Relaxed structures: P4/mmm TiAl(001) on Fm-3m TaN(100)

5 cells of TiAl(001) on 4 of TaN(100), with [2-10] along [011]; the film is strained by −1.1% and −1.1% in the plane and +1.3% along its normal. The learned potential PET-MAD placed the film on the substrate, for up to three pairs of terminations. DFT then relaxed up to 6 Å on each side of the interface, with the rest of the substrate held and the rest of the film rigid, and the same atoms of each slab alone.

The interface (15 Al, 24 N, 24 Ta and 15 Ti atoms), relaxed in r2SCAN+rVV10:
78
Lattice="6.2063 0 0 0 6.2063 0 0 0 38.4" pbc="T T F"
N 2.826 3.003 7.345
N 5.929 3.003 7.345
N 2.826 6.106 7.345
N 5.929 6.106 7.345
Ta 1.272 1.448 7.706
Ta 4.376 1.448 7.706
Ta 1.272 4.551 7.706
Ta 4.376 4.551 7.706
Ta 2.865 3.025 9.631
Ta 5.969 3.025 9.631
Ta 2.865 6.128 9.631
Ta 5.969 6.128 9.631
N 1.314 1.476 9.882
N 4.418 1.476 9.882
N 1.314 4.58 9.882
N 4.418 4.58 9.882
N 2.802 3.011 11.886
N 5.905 3.011 11.886
N 2.802 6.114 11.886
N 5.905 6.114 11.886
Ta 1.259 1.462 12.097
Ta 4.362 1.462 12.097
Ta 1.259 4.565 12.097
Ta 4.362 4.565 12.097
Ta 2.934 0.013 14.084
Ta 2.776 2.949 14.084
Ta 6.044 3.096 14.084
Ta 5.902 6.059 14.089
N 4.34 4.509 14.309
N 1.24 1.407 14.374
N 4.478 1.543 14.383
N 1.379 4.641 14.383
N 2.828 3.031 16.318
N 5.958 3.032 16.322
N 5.955 6.092 16.327
N 2.895 6.158 16.319
Ta 4.39 4.56 16.503
Ta 1.29 1.463 16.58
Ta 4.421 1.492 16.593
Ta 1.325 4.596 16.595
Ta 5.909 0.066 18.567
Ta 2.916 2.884 18.566
Ta 6.108 3.081 18.567
N 4.415 4.582 18.648
Ta 2.721 6.076 18.565
N 4.41 1.475 19.027
N 1.311 4.576 19.026
N 1.3 1.48 19.579
Ti 4.42 4.582 20.716
Ti 3.17 1.048 20.909
Ti 5.647 1.906 20.909
Ti 1.737 3.344 20.906
Ti 0.881 5.823 20.91
Al 5.035 0.203 22.92
Al 3.787 2.753 22.921
Al 0.034 3.957 22.92
Al 2.584 5.205 22.921
Al 1.308 1.479 22.991
Ti 3.175 0.855 25.002
Ti 5.648 2.101 25.002
Ti 1.931 3.345 25.002
Ti 4.412 4.58 24.994
Ti 0.686 5.818 25.002
Al 5.032 0.237 27.024
Al 1.308 1.478 27.024
Al 3.791 2.719 27.024
Al 0.067 3.961 27.024
Al 2.55 5.202 27.024
Ti 3.171 0.856 29.091
Ti 5.653 2.098 29.091
Ti 1.929 3.339 29.091
Ti 4.412 4.58 29.091
Ti 0.688 5.821 29.091
Al 5.031 0.236 31.042
Al 1.307 1.477 31.042
Al 3.789 2.718 31.042
Al 0.066 3.959 31.042
Al 2.548 5.201 31.042

The strained slab of P4/mmm TiAl(001) alone (15 Al and 15 Ti atoms), relaxed in r2SCAN+rVV10:
30
Lattice="6.2063 0 0 0 6.2063 0 0 0 24" pbc="T T F"
Ti 3.177 0.866 6.945
Ti 5.659 2.107 6.945
Ti 1.935 3.349 6.945
Ti 4.418 4.59 6.945
Ti 0.694 5.831 6.945
Al 5.038 0.245 8.909
Al 1.315 1.487 8.909
Al 3.797 2.728 8.909
Al 0.073 3.969 8.909
Al 2.556 5.21 8.909
Ti 3.177 0.866 10.98
Ti 5.659 2.108 10.98
Ti 1.935 3.349 10.98
Ti 4.418 4.59 10.98
Ti 0.694 5.832 10.98
Al 5.039 0.246 13.004
Al 1.315 1.487 13.004
Al 3.798 2.728 13.004
Al 0.074 3.97 13.004
Al 2.556 5.211 13.004
Ti 3.177 0.866 15.071
Ti 5.66 2.107 15.071
Ti 1.936 3.348 15.071
Ti 4.419 4.589 15.071
Ti 0.695 5.831 15.071
Al 5.038 0.245 17.022
Al 1.314 1.486 17.022
Al 3.796 2.727 17.022
Al 0.073 3.969 17.022
Al 2.555 5.21 17.022
